Relaxed point defects in In3SSe3 (P-3m1)

Each is one defect in a periodic cell, named by the atoms that it adds and removes. Nearby atoms may have rearranged, and its site needn't be the most stable one. Unless it was free, the lattice is the bulk crystal's, which may come from another functional.

One In vacancy (In41S14Se42, charge +1, atomic moments summing to 1.3 μB), relaxed in r2SCAN+rVV10:
97
Lattice="-8.0098 -6.9367 0 -10.0122 3.4683 0 -2.0024 3.4683 -27.6654" pbc="T T T"
In -7.89 -0.036 -26.269
In -13.93 3.35 -26.257
In -9.915 -3.549 -26.217
In -9.933 3.388 -26.25
In -15.918 -0.094 -26.057
In -11.868 -0.081 -26.122
In -5.862 3.346 -26.126
Se -9.828 -1.223 -24.962
Se -7.945 2.258 -24.95
Se -3.855 2.154 -24.925
Se -15.948 2.252 -24.919
Se -11.941 2.274 -24.929
Se -9.938 5.672 -24.912
Se -13.666 -1.373 -24.557
Se -12.369 -2.117 -22.545
Se -8.122 -2.31 -22.075
Se -6.183 1.148 -22.101
Se -10.119 1.26 -22.086
Se -8.127 4.653 -22.071
Se -14.167 1.27 -22.025
Se -12.134 4.882 -21.942
In -12.123 0.126 -20.767
In -6.177 3.45 -20.75
In -16.141 0.021 -20.68
In -8.197 0.011 -20.699
In -14.186 3.596 -20.694
In -10.126 3.556 -20.687
S -10.236 -1.13 -19.374
S -18.101 -1.114 -19.258
S -14.084 -1.13 -19.258
S -4.159 2.45 -19.347
S -6.167 -1.107 -19.159
S -8.158 2.33 -19.162
S -12.178 2.427 -19.186
In -10.209 -1.088 -16.981
In -4.195 2.375 -16.954
In -18.16 -1.113 -16.881
In -14.172 -1.12 -16.845
In -6.178 -1.101 -16.761
In -12.168 2.368 -16.784
In -8.166 2.361 -16.758
Se -12.152 -2.267 -15.647
Se -8.242 -2.25 -15.643
Se -16.166 -2.238 -15.557
Se -14.17 1.185 -15.565
Se -10.178 1.166 -15.576
Se -6.125 1.232 -15.555
Se -2.185 1.259 -15.645
Se -9.972 -1.15 -12.171
Se -17.977 -1.149 -12.171
Se -13.974 -1.148 -12.172
Se -5.966 -1.15 -12.168
Se -11.972 2.325 -12.174
Se -7.968 2.325 -12.173
Se -3.957 2.325 -12.171
In -15.973 -2.296 -10.917
In -11.973 -2.295 -10.916
In -7.97 -2.3 -10.92
In -13.97 1.169 -10.923
In -9.967 1.169 -10.927
In -5.961 1.173 -10.928
In -1.957 1.172 -10.919
S -15.956 -2.317 -8.518
S -11.958 -2.322 -8.519
S -7.953 -2.324 -8.52
S -13.961 1.145 -8.523
S -9.95 1.148 -8.527
S -5.949 1.15 -8.53
S -1.943 1.152 -8.518
In -13.946 -3.478 -6.952
In -11.948 -0.01 -6.963
In -7.937 -0.012 -6.965
In -3.94 -0.007 -6.966
In -9.936 3.457 -6.961
In -9.938 -3.479 -6.949
In -5.938 -3.477 -6.95
Se -11.938 -4.632 -5.625
Se -7.929 -4.638 -5.616
Se -13.943 -1.158 -5.62
Se -9.94 -1.157 -5.627
Se -5.937 -1.156 -5.619
Se -11.943 2.312 -5.639
Se -7.934 2.303 -5.626
Se -9.904 -5.837 -2.58
Se -11.901 -2.405 -2.559
Se -7.942 -2.402 -2.598
Se -3.903 -2.328 -2.621
Se -9.928 1.093 -2.644
Se -15.849 -2.418 -2.482
Se -5.884 1.078 -2.545
In -5.891 -3.495 -1.362
In -7.948 -0.07 -1.356
In -11.932 -0.046 -1.366
In -13.829 -3.584 -1.255
In -9.91 -3.551 -1.274
In -3.872 -0.049 -1.28
In -9.919 3.377 -1.327

One In vacancy (In41S14Se42, charge -1), relaxed in r2SCAN+rVV10:
97
Lattice="-8.0098 -6.9367 0 -10.0122 3.4683 0 -2.0024 3.4683 -27.6654" pbc="T T T"
In -15.945 0.013 -26.324
In -12.073 0.063 -26.31
In -7.994 0.08 -26.281
In -14.057 3.395 -26.327
In -9.946 3.406 -26.307
In -6.105 3.434 -26.293
Se -10.038 -1.441 -25.654
Se -3.755 2.455 -25.667
Se -10.264 5.93 -25.674
Se -14.018 -1.179 -24.982
Se -16.044 2.313 -24.973
Se -12 2.348 -24.991
Se -8.019 2.316 -24.845
Se -12.013 -2.335 -22.051
Se -8.021 -2.322 -22.057
Se -12.009 4.624 -22.053
Se -14.016 1.145 -22.019
Se -10.019 1.125 -22.032
Se -5.986 1.158 -22.027
Se -8.028 4.631 -22.026
In -10.01 -3.474 -20.735
In -16.033 0.008 -20.721
In -12.015 -0.025 -20.723
In -8 -0.011 -20.731
In -13.999 3.469 -20.722
In -10.02 3.458 -20.725
In -6.008 3.476 -20.715
S -18.027 -1.159 -19.118
S -14.023 -1.158 -19.117
S -10.01 -1.155 -19.121
S -6.014 -1.15 -19.122
S -12.011 2.315 -19.12
S -8.012 2.311 -19.123
S -4.01 2.316 -19.117
In -18.048 -1.143 -16.731
In -14.037 -1.149 -16.728
In -10.041 -1.15 -16.735
In -6.037 -1.145 -16.734
In -12.039 2.327 -16.733
In -8.034 2.322 -16.734
In -4.029 2.32 -16.728
Se -16.042 -2.299 -15.475
Se -12.037 -2.301 -15.466
Se -8.035 -2.295 -15.472
Se -14.043 1.172 -15.479
Se -10.037 1.169 -15.479
Se -6.032 1.169 -15.472
Se -2.024 1.17 -15.468
Se -18.011 -1.171 -12.218
Se -14.002 -1.171 -12.215
Se -9.998 -1.173 -12.209
Se -5.992 -1.174 -12.206
Se -12.001 2.294 -12.218
Se -7.999 2.3 -12.218
Se -3.993 2.297 -12.212
In -16.007 -2.322 -10.957
In -12.001 -2.324 -10.951
In -7.996 -2.33 -10.952
In -13.998 1.143 -10.954
In -9.998 1.145 -10.955
In -5.999 1.149 -10.958
In -1.988 1.14 -10.956
S -16.014 -2.314 -8.569
S -12.015 -2.311 -8.561
S -8.011 -2.313 -8.565
S -14.012 1.15 -8.566
S -10.015 1.155 -8.57
S -6.003 1.157 -8.57
S -1.998 1.16 -8.568
In -14.016 -3.476 -6.968
In -10.002 -3.456 -6.959
In -6.024 -3.468 -6.964
In -12.02 0.013 -6.96
In -8.006 0.027 -6.965
In -3.989 -0.009 -6.967
In -10.011 3.475 -6.956
Se -11.993 -4.631 -5.663
Se -14.034 -1.156 -5.664
Se -10.003 -1.122 -5.656
Se -6.007 -1.144 -5.67
Se -8.014 -4.626 -5.634
Se -12 2.325 -5.634
Se -8.012 2.336 -5.635
Se -12.002 -2.314 -2.861
Se -8.021 -2.346 -2.716
Se -3.976 -2.312 -2.73
Se -6.01 1.182 -2.727
Se -16.267 -2.45 -2.051
Se -9.984 1.44 -2.063
Se -9.761 -5.927 -2.038
In -13.921 -3.431 -1.416
In -10.076 -3.403 -1.399
In -5.965 -3.393 -1.379
In -12.026 -0.081 -1.423
In -7.951 -0.063 -1.396
In -4.082 -0.01 -1.386
In -10.012 3.467 -0.03

One In vacancy (In41S14Se42, charge -3), loosely relaxed in r2SCAN+rVV10:
97
Lattice="-8.0098 -6.9367 0 -10.0122 3.4683 0 -2.0024 3.4683 -27.6654" pbc="T T T"
In -14.006 3.481 -26.164
In -5.992 3.484 -26.154
In -10.001 -3.458 -26.137
In -16.009 0.019 -26.146
In -12 0.018 -26.137
In -7.992 0.016 -26.133
In -10 3.477 -26.146
Se -14.01 -1.137 -24.889
Se -9.999 -1.14 -24.877
Se -15.996 2.333 -24.88
Se -12.012 2.338 -24.885
Se -7.989 2.337 -24.883
Se -3.999 2.32 -24.889
Se -9.999 5.789 -24.885
Se -12.087 -2.368 -21.958
Se -7.971 -2.359 -21.965
Se -10.04 1.197 -21.973
Se -8.03 4.604 -21.868
Se -13.979 1.107 -21.839
Se -6.084 1.095 -21.829
Se -12.056 4.667 -21.837
In -10.023 -3.338 -20.519
In -11.909 -0.09 -20.523
In -8.157 -0.082 -20.519
In -16.021 -0.012 -20.511
In -14.042 3.447 -20.518
In -6.031 3.437 -20.501
In -10.05 3.462 -20.521
S -10.027 -1.164 -19.064
S -18.026 -1.151 -19.004
S -14.029 -1.195 -18.995
S -6.019 -1.19 -19.003
S -12.025 2.318 -19.007
S -8.064 2.314 -18.996
S -4.047 2.308 -19.001
In -13.929 -1.232 -16.58
In -6.161 -1.225 -16.593
In -18.052 -1.02 -16.592
In -11.94 2.231 -16.599
In -8.167 2.221 -16.584
In -4.022 2.447 -16.592
Se -16.052 -2.322 -15.46
Se -2.03 1.149 -15.461
Se -14.053 1.161 -15.453
Se -6.028 1.152 -15.461
Se -11.946 -2.258 -15.384
Se -8.16 -2.244 -15.416
Se -10.059 1.022 -15.403
Se -17.996 -1.166 -12.39
Se -13.997 -1.156 -12.39
Se -9.981 -1.161 -12.401
Se -5.98 -1.159 -12.387
Se -11.985 2.3 -12.395
Se -7.974 2.31 -12.387
Se -3.969 2.3 -12.391
In -15.993 -2.311 -11.163
In -11.985 -2.312 -11.192
In -7.987 -2.316 -11.18
In -9.979 1.149 -11.18
In -1.972 1.141 -11.162
In -13.989 1.159 -11.164
In -5.972 1.156 -11.164
S -12.004 -2.31 -8.773
S -7.996 -2.312 -8.761
S -9.999 1.162 -8.762
S -16.006 -2.305 -8.747
S -14.003 1.164 -8.748
S -5.992 1.161 -8.749
S -1.986 1.156 -8.745
In -14.006 -3.459 -7.197
In -10.001 -3.456 -7.203
In -5.995 -3.457 -7.182
In -12.004 0.012 -7.205
In -8.003 0.013 -7.192
In -3.994 0.012 -7.177
In -10.002 3.482 -7.178
Se -13.997 -1.142 -5.852
Se -10.002 -1.141 -5.857
Se -11.999 -4.603 -5.849
Se -7.999 -4.602 -5.846
Se -6 -1.136 -5.844
Se -12 2.323 -5.844
Se -7.994 2.328 -5.847
Se -9.994 -5.772 -2.575
Se -16.007 -2.301 -2.572
Se -11.998 -2.311 -2.58
Se -7.995 -2.306 -2.572
Se -3.999 -2.303 -2.58
Se -9.997 1.168 -2.576
Se -5.996 1.168 -2.576
In -14.004 -3.453 -1.273
In -9.998 -3.458 -1.268
In -5.994 -3.456 -1.263
In -12.004 0.009 -1.287
In -7.995 0.011 -1.272
In -3.991 0.013 -1.28
In -9.998 3.48 -1.268

One Se vacancy (In42S14Se41, charge +2), relaxed in r2SCAN+rVV10:
97
Lattice="-8.0098 -6.9367 0 -10.0122 3.4683 0 -2.0024 3.4683 -27.6654" pbc="T T T"
In -10.003 -3.464 -26.286
In -16.018 0.009 -26.29
In -12.013 0.001 -26.283
In -8.012 0.002 -26.293
In -14.018 3.476 -26.287
In -10.006 3.47 -26.288
In -6.005 3.474 -26.263
Se -14.019 -1.14 -25.024
Se -10.009 -1.15 -25.029
Se -16.022 2.324 -25.033
Se -12.012 2.322 -25.036
Se -8.011 2.313 -25.025
Se -3.993 2.321 -25.026
Se -10.005 5.787 -25.032
Se -12.026 -2.33 -21.979
Se -8.019 -2.329 -21.98
Se -14.029 1.141 -21.98
Se -10.022 1.141 -21.982
Se -6.018 1.14 -21.976
Se -12.024 4.607 -21.975
Se -8.021 4.607 -21.977
In -10.02 -3.479 -20.661
In -16.027 -0.01 -20.662
In -12.022 -0.01 -20.665
In -8.02 -0.011 -20.661
In -14.025 3.458 -20.658
In -10.02 3.457 -20.656
In -6.016 3.458 -20.657
S -18.028 -1.162 -19.08
S -14.022 -1.158 -19.082
S -10.02 -1.16 -19.085
S -6.014 -1.159 -19.08
S -12.021 2.308 -19.078
S -8.015 2.306 -19.078
S -4.01 2.308 -19.079
In -18.035 -1.155 -16.694
In -14.033 -1.155 -16.696
In -10.025 -1.155 -16.7
In -6.021 -1.153 -16.693
In -12.029 2.314 -16.693
In -8.024 2.317 -16.692
In -4.017 2.317 -16.692
Se -16.033 -2.305 -15.427
Se -12.027 -2.302 -15.433
Se -8.025 -2.307 -15.433
Se -14.031 1.161 -15.428
Se -10.024 1.16 -15.434
Se -6.019 1.165 -15.427
Se -2.014 1.163 -15.426
Se -14.01 -1.215 -12.161
Se -9.998 -1.166 -12.198
Se -6.046 -1.177 -12.23
Se -17.968 -1.149 -12.155
Se -11.98 2.265 -12.218
Se -8.036 2.325 -12.155
Se -3.971 2.341 -12.23
In -14.022 1.149 -11.053
In -5.983 1.154 -11.059
In -1.985 1.138 -11.046
In -16.004 -2.322 -10.872
In -11.977 -2.308 -10.934
In -8.022 -2.304 -10.927
In -10.005 1.119 -10.925
S -1.97 0.957 -8.625
S -14.201 1.231 -8.633
S -5.852 1.263 -8.637
S -16.016 -2.319 -8.46
S -11.942 -2.262 -8.496
S -8.104 -2.283 -8.488
S -10.008 1.058 -8.483
In -10.006 -3.79 -7.3
In -12.295 0.159 -7.303
In -7.743 0.157 -7.31
In -6.035 -3.498 -6.871
In -14.027 -3.421 -6.888
In -4.011 0.013 -6.806
In -9.967 3.445 -6.848
Se -6.117 -1.122 -5.652
Se -8.09 -4.583 -5.623
Se -11.943 -4.534 -5.644
Se -13.932 -1.095 -5.63
Se -12.003 2.216 -5.64
Se -7.983 2.196 -5.626
Se -10.002 -5.799 -2.686
Se -16.006 -2.312 -2.725
Se -11.985 -2.301 -2.71
Se -8.022 -2.302 -2.715
Se -4.01 -2.3 -2.689
Se -10.001 1.138 -2.713
Se -5.978 1.165 -2.691
In -10.003 -3.47 -1.404
In -6.02 -3.461 -1.419
In -13.995 -3.449 -1.416
In -12.01 0.01 -1.409
In -7.993 0.006 -1.411
In -3.995 0.004 -1.378
In -9.99 3.457 -1.415

One Se vacancy (In42S14Se41, charge -2), relaxed in r2SCAN+rVV10:
97
Lattice="-8.0098 -6.9367 0 -10.0122 3.4683 0 -2.0024 3.4683 -27.6654" pbc="T T T"
In -10.011 -3.469 -26.33
In -16.018 -0.005 -26.324
In -12.01 -0.006 -26.326
In -8.004 -0.004 -26.324
In -14.017 3.463 -26.33
In -10.01 3.463 -26.333
In -6.002 3.464 -26.332
Se -14.014 -1.159 -25.034
Se -10.008 -1.156 -25.03
Se -16.015 2.312 -25.03
Se -12.012 2.313 -25.038
Se -8.006 2.315 -25.036
Se -4.002 2.31 -25.037
Se -10.014 5.778 -25.037
Se -12.033 -2.326 -21.893
Se -8.012 -2.322 -21.899
Se -14.03 1.157 -21.887
Se -10.017 1.164 -21.901
Se -6.006 1.153 -21.878
Se -12.023 4.611 -21.882
Se -8.019 4.614 -21.882
In -10.017 -3.471 -20.573
In -16.025 -0.004 -20.557
In -12.016 0.002 -20.586
In -8.015 0 -20.575
In -14.022 3.467 -20.533
In -10.018 3.471 -20.541
In -6.018 3.47 -20.536
S -18.032 -1.153 -18.981
S -14.02 -1.153 -18.991
S -10.019 -1.152 -19.021
S -6.024 -1.153 -18.983
S -12.024 2.309 -18.974
S -8.022 2.308 -18.97
S -4.011 2.317 -18.975
In -18.057 -1.185 -16.571
In -14.051 -1.175 -16.583
In -10.045 -1.171 -16.624
In -6.045 -1.165 -16.573
In -12.058 2.289 -16.565
In -8.035 2.294 -16.562
In -4.027 2.297 -16.566
Se -12.028 -2.311 -15.358
Se -8.063 -2.32 -15.357
Se -16.04 -2.324 -15.335
Se -14.066 1.134 -15.342
Se -10.047 1.123 -15.348
Se -6.029 1.147 -15.33
Se -2.034 1.138 -15.331
Se -17.899 -1.356 -12.269
Se -12.22 2.327 -12.307
Se -13.792 -1.298 -12.153
Se -6.299 -1.282 -12.174
Se -8.185 2.105 -12.183
Se -4.025 2.422 -12.169
In -11.317 -1.978 -11.057
In -10.341 0.788 -11.064
In -14.185 1.068 -11.093
In -6.029 1.103 -11.083
In -2.026 1.127 -11.092
In -15.885 -2.494 -11.046
In -8.479 -2.501 -11.043
S -11.895 -2.228 -8.661
S -13.996 1.203 -8.685
S -5.977 1.195 -8.663
S -1.939 1.198 -8.681
S -15.945 -2.294 -8.645
S -7.93 -2.287 -8.627
S -9.973 1.267 -8.63
In -3.953 0.067 -7.165
In -13.97 -3.402 -7.122
In -9.936 -3.352 -7.136
In -5.944 -3.392 -7.098
In -11.889 0.042 -7.143
In -7.974 0.055 -7.107
In -9.969 3.495 -7.092
Se -11.949 -4.554 -5.805
Se -7.953 -4.582 -5.773
Se -13.933 -1.083 -5.786
Se -5.94 -1.072 -5.762
Se -12.002 2.366 -5.771
Se -9.93 -1.085 -5.697
Se -7.939 2.37 -5.739
Se -10.008 -5.781 -2.723
Se -16.011 -2.317 -2.717
Se -12.012 -2.321 -2.718
Se -8.002 -2.32 -2.716
Se -4.004 -2.318 -2.717
Se -10.013 1.16 -2.716
Se -6.005 1.154 -2.719
In -10.008 -3.47 -1.451
In -12.013 -0.004 -1.455
In -8.009 0 -1.458
In -4.002 0 -1.457
In -10.01 3.474 -1.453
In -14.014 -3.472 -1.447
In -6.003 -3.472 -1.447

One Se vacancy (In42S14Se41, charge +1, atomic moments summing to 0.6 μB), relaxed in r2SCAN+rVV10:
97
Lattice="-8.0098 -6.9367 0 -10.0122 3.4683 0 -2.0024 3.4683 -27.6654" pbc="T T T"
In -10.005 -3.47 -26.286
In -16.017 0.006 -26.295
In -12.012 0 -26.281
In -8.011 0.003 -26.296
In -14.018 3.474 -26.289
In -10.006 3.47 -26.284
In -6.004 3.471 -26.267
Se -10.006 -1.153 -25.022
Se -14.019 -1.144 -25.017
Se -16.022 2.321 -25.029
Se -12.014 2.321 -25.025
Se -8.009 2.312 -25.016
Se -3.996 2.316 -25.015
Se -10.004 5.788 -25.022
Se -12.028 -2.327 -21.976
Se -8.022 -2.326 -21.978
Se -14.031 1.144 -21.977
Se -10.025 1.143 -21.981
Se -6.02 1.142 -21.976
Se -12.026 4.609 -21.975
Se -8.023 4.609 -21.977
In -10.021 -3.479 -20.661
In -16.03 -0.01 -20.662
In -12.025 -0.009 -20.664
In -8.022 -0.009 -20.661
In -14.027 3.459 -20.657
In -10.022 3.458 -20.658
In -6.019 3.459 -20.657
S -18.031 -1.16 -19.083
S -14.025 -1.158 -19.083
S -10.023 -1.159 -19.084
S -6.017 -1.158 -19.082
S -12.024 2.31 -19.08
S -8.019 2.308 -19.081
S -4.013 2.31 -19.08
In -18.037 -1.154 -16.694
In -14.034 -1.155 -16.695
In -10.029 -1.154 -16.697
In -6.023 -1.153 -16.693
In -12.031 2.313 -16.692
In -8.028 2.318 -16.692
In -4.02 2.315 -16.691
Se -16.036 -2.303 -15.435
Se -12.03 -2.304 -15.438
Se -8.027 -2.306 -15.439
Se -14.033 1.161 -15.436
Se -10.027 1.16 -15.438
Se -6.024 1.164 -15.436
Se -2.015 1.161 -15.436
Se -6.02 -1.154 -12.252
Se -3.957 2.306 -12.251
Se -17.978 -1.169 -12.168
Se -14.028 -1.184 -12.188
Se -9.995 -1.176 -12.177
Se -11.987 2.262 -12.218
Se -8.005 2.329 -12.175
In -5.971 1.158 -11.056
In -1.984 1.128 -11.026
In -14.025 1.156 -11.042
In -15.999 -2.319 -10.894
In -12.004 -2.329 -10.945
In -7.99 -2.309 -10.932
In -9.989 1.128 -10.929
S -1.963 0.969 -8.602
S -14.195 1.226 -8.623
S -5.853 1.267 -8.635
S -16.018 -2.317 -8.485
S -8.126 -2.269 -8.496
S -11.904 -2.243 -8.508
S -9.999 1.027 -8.491
In -12.275 0.142 -7.261
In -7.753 0.146 -7.29
In -10.01 -3.76 -7.246
In -6.06 -3.489 -6.904
In -14 -3.403 -6.933
In -9.961 3.417 -6.879
In -4.008 0.016 -6.836
Se -6.094 -1.127 -5.656
Se -11.974 -4.556 -5.633
Se -8.066 -4.622 -5.627
Se -13.987 -1.103 -5.633
Se -12.01 2.245 -5.635
Se -7.95 2.227 -5.642
Se -10.004 -5.791 -2.674
Se -16.011 -2.313 -2.7
Se -11.984 -2.297 -2.7
Se -8.027 -2.298 -2.702
Se -4.008 -2.302 -2.677
Se -9.999 1.139 -2.705
Se -5.987 1.16 -2.677
In -13.996 -3.451 -1.415
In -10.004 -3.467 -1.396
In -6.021 -3.458 -1.415
In -12.006 0.012 -1.405
In -7.998 0.008 -1.4
In -3.996 0.006 -1.378
In -9.996 3.458 -1.407

One Se vacancy (In42S14Se41, charge -1, atomic moments summing to 0.6 μB), relaxed in r2SCAN+rVV10:
97
Lattice="-8.0098 -6.9367 0 -10.0122 3.4683 0 -2.0024 3.4683 -27.6654" pbc="T T T"
In -10.007 -3.469 -26.315
In -16.016 -0.006 -26.316
In -12.007 -0.005 -26.317
In -8.002 -0.003 -26.313
In -14.014 3.466 -26.321
In -10.006 3.466 -26.322
In -6 3.466 -26.323
Se -14.011 -1.157 -25.03
Se -10.006 -1.154 -25.025
Se -16.011 2.311 -25.028
Se -12.01 2.314 -25.035
Se -8.003 2.316 -25.032
Se -4.001 2.313 -25.031
Se -10.009 5.779 -25.029
Se -12.035 -2.332 -21.909
Se -8.015 -2.329 -21.913
Se -14.033 1.148 -21.9
Se -6.014 1.146 -21.894
Se -10.021 1.155 -21.913
Se -12.026 4.605 -21.9
Se -8.02 4.607 -21.897
In -10.02 -3.478 -20.595
In -16.028 -0.012 -20.575
In -12.02 -0.007 -20.602
In -8.02 -0.008 -20.592
In -14.026 3.461 -20.561
In -10.021 3.463 -20.567
In -6.019 3.462 -20.559
S -18.036 -1.16 -18.993
S -14.025 -1.16 -18.999
S -10.023 -1.162 -19.032
S -6.025 -1.162 -18.996
S -12.027 2.302 -18.992
S -8.026 2.302 -18.987
S -4.015 2.31 -18.991
In -18.059 -1.182 -16.595
In -14.049 -1.173 -16.601
In -10.051 -1.174 -16.643
In -6.05 -1.167 -16.596
In -12.059 2.286 -16.594
In -8.039 2.29 -16.588
In -4.032 2.295 -16.593
Se -16.045 -2.326 -15.356
Se -12.031 -2.317 -15.367
Se -8.067 -2.319 -15.37
Se -14.067 1.14 -15.357
Se -10.049 1.121 -15.365
Se -2.034 1.135 -15.355
Se -6.033 1.146 -15.347
Se -12.157 2.27 -12.276
Se -13.804 -1.275 -12.163
Se -17.924 -1.24 -12.244
Se -6.245 -1.206 -12.185
Se -8.13 2.161 -12.207
Se -3.963 2.416 -12.192
In -10.226 0.817 -11.057
In -14.174 1.084 -11.066
In -1.981 1.102 -11.07
In -5.996 1.167 -11.053
In -15.913 -2.434 -11.032
In -8.41 -2.371 -11.027
In -11.416 -2.06 -11.039
S -14.005 1.184 -8.668
S -1.949 1.193 -8.667
S -15.965 -2.297 -8.636
S -11.922 -2.255 -8.647
S -7.972 -2.278 -8.625
S -9.989 1.206 -8.643
S -5.98 1.194 -8.647
In -13.981 -3.427 -7.094
In -9.961 -3.36 -7.089
In -5.937 -3.411 -7.081
In -11.915 0.024 -7.107
In -7.995 0.036 -7.084
In -3.959 0.055 -7.141
In -9.986 3.515 -7.087
Se -11.962 -4.575 -5.784
Se -7.958 -4.573 -5.772
Se -13.945 -1.107 -5.769
Se -5.955 -1.086 -5.768
Se -11.997 2.357 -5.775
Se -7.974 2.358 -5.755
Se -9.952 -1.091 -5.68
Se -10.004 -5.781 -2.716
Se -16.01 -2.315 -2.709
Se -12.007 -2.32 -2.71
Se -7.997 -2.317 -2.707
Se -4.001 -2.316 -2.711
Se -10.009 1.162 -2.706
Se -6.001 1.156 -2.715
In -14.01 -3.469 -1.438
In -10.003 -3.469 -1.44
In -5.999 -3.471 -1.434
In -12.01 -0.002 -1.443
In -8.004 0.003 -1.444
In -3.998 0.002 -1.446
In -10.007 3.475 -1.437

One interstitial In atom (In43S14Se42, charge +1), relaxed in r2SCAN+rVV10:
99
Lattice="-8.0098 -6.9367 0 -10.0122 3.4683 0 -2.0024 3.4683 -27.6654" pbc="T T T"
In -10.046 -3.455 -26.822
In -12.109 0.036 -26.531
In -7.947 0.043 -26.52
In -15.971 0.064 -26.543
In -14.023 3.396 -26.512
In -10.042 3.36 -26.532
In -6.104 3.534 -26.529
Se -10.032 -1.17 -25.395
Se -4.011 2.344 -25.396
Se -10.058 5.793 -25.437
Se -14.052 -1.137 -25.172
Se -16.033 2.32 -25.162
Se -12.033 2.308 -25.153
Se -8.022 2.322 -25.175
In -10.002 -3.485 -23.491
Se -14.034 1.158 -21.82
Se -10.018 1.155 -21.818
Se -6.01 1.172 -21.79
Se -8.017 4.628 -21.794
Se -11.983 -2.312 -21.671
Se -8.038 -2.32 -21.673
Se -12.038 4.656 -21.668
In -9.986 3.452 -20.453
In -15.977 -0.016 -20.43
In -12.025 0.077 -20.441
In -8.017 0.056 -20.44
In -14.075 3.438 -20.429
In -6.037 3.467 -20.43
In -10.016 -3.453 -20.125
S -6.025 -1.157 -18.887
S -14.007 -1.138 -18.888
S -12.013 2.346 -18.888
S -8.015 2.329 -18.876
S -17.989 -1.168 -18.827
S -10.02 -1.089 -18.824
S -4.056 2.309 -18.819
In -14.031 -1.155 -16.488
In -5.997 -1.155 -16.488
In -12.018 2.285 -16.49
In -8.018 2.306 -16.475
In -18.03 -1.164 -16.43
In -10.012 -1.157 -16.426
In -4.014 2.313 -16.422
Se -16.013 -2.322 -15.238
Se -12.034 -2.297 -15.227
Se -7.994 -2.307 -15.234
Se -2.009 1.132 -15.235
Se -14.023 1.154 -15.244
Se -10.01 1.171 -15.228
Se -6.029 1.152 -15.235
Se -17.999 -1.167 -12.209
Se -13.995 -1.164 -12.208
Se -9.984 -1.167 -12.208
Se -5.983 -1.169 -12.208
Se -11.993 2.297 -12.207
Se -7.989 2.301 -12.207
Se -3.986 2.298 -12.214
In -15.995 -2.32 -10.974
In -11.99 -2.321 -10.981
In -7.982 -2.322 -10.971
In -9.989 1.148 -10.97
In -5.987 1.147 -10.973
In -1.981 1.148 -10.98
In -13.995 1.15 -10.968
S -16.009 -2.315 -8.592
S -12.003 -2.316 -8.599
S -7.994 -2.32 -8.589
S -6.002 1.148 -8.59
S -1.994 1.149 -8.597
S -14.006 1.153 -8.586
S -9.999 1.151 -8.588
In -14.012 -3.462 -7.054
In -10.005 -3.474 -7.055
In -10.003 3.468 -7.051
In -5.996 -3.465 -7.034
In -11.997 0.001 -7.043
In -7.997 0.001 -7.035
In -3.997 -0.001 -7.043
Se -12.014 -4.615 -5.743
Se -8 -4.625 -5.74
Se -9.996 -1.162 -5.739
Se -13.997 -1.148 -5.736
Se -5.992 -1.149 -5.726
Se -11.999 2.32 -5.732
Se -7.999 2.323 -5.735
Se -10.09 -5.752 -2.973
Se -15.981 -2.279 -2.968
Se -10.032 1.086 -2.955
Se -12.023 -2.31 -2.946
Se -8.01 -2.347 -2.885
Se -3.994 -2.3 -2.868
Se -6.05 1.163 -2.875
In -10.033 3.473 -1.894
In -10.047 -3.465 -1.653
In -14.013 -3.442 -1.657
In -5.996 -3.471 -1.631
In -12.021 -0.027 -1.632
In -8.038 -0.029 -1.641
In -4.03 0.025 -1.637
